Relaxed point defects in BaAuPt (P-6m2)

Each is one defect in a periodic cell, named by the atoms that it adds and removes. Nearby atoms may have rearranged, and its site needn't be the most stable one. Unless it was free, the lattice is the bulk crystal's, which may come from another functional.

One Au vacancy (Au15Ba16Pt16), relaxed in r2SCAN:
47
Lattice="-9.2589 0 0 4.6295 -8.0185 0 0 0 17.5576" pbc="T T T"
Ba -4.629 0 0.037
Ba -4.629 -7.976 0.052
Ba -6.907 -4.031 0.052
Ba -2.352 -4.031 0.052
Pt -2.242 -6.724 2.195
Pt 2.242 -6.724 2.195
Au 0 -5.328 2.195
Pt 0 -2.673 2.195
Pt -4.629 -2.589 2.195
Au -6.96 -1.345 2.195
Au -2.299 -1.345 2.195
Ba -4.629 -7.976 4.337
Ba -6.907 -4.031 4.337
Ba -2.352 -4.031 4.337
Ba -4.629 0 4.353
Au 0 -5.341 6.546
Pt 0 -2.673 6.519
Au -6.948 -1.339 6.546
Au -2.311 -1.339 6.546
Pt -2.314 -6.683 6.568
Pt 2.314 -6.683 6.568
Au -4.629 -5.346 6.575
Pt -4.629 -2.672 6.568
Ba -2.308 -4.005 8.763
Ba 2.308 -4.005 8.763
Ba -4.629 0 8.763
Ba 0 -0.008 8.763
Pt -2.316 -6.681 10.973
Pt 2.316 -6.681 10.973
Au -4.629 -5.346 10.973
Au 0 -5.347 10.973
Pt -4.629 -2.674 10.973
Pt 0 -2.673 10.973
Au -6.943 -1.336 10.973
Au -2.316 -1.336 10.973
Ba -2.308 -4.005 13.184
Ba 2.308 -4.005 13.184
Ba -4.629 0 13.184
Ba 0 -0.008 13.184
Pt -2.314 -6.683 15.379
Pt 2.314 -6.683 15.379
Au -4.629 -5.346 15.372
Au 0 -5.341 15.401
Pt -4.629 -2.672 15.379
Pt 0 -2.673 15.428
Au -6.948 -1.339 15.401
Au -2.311 -1.339 15.401
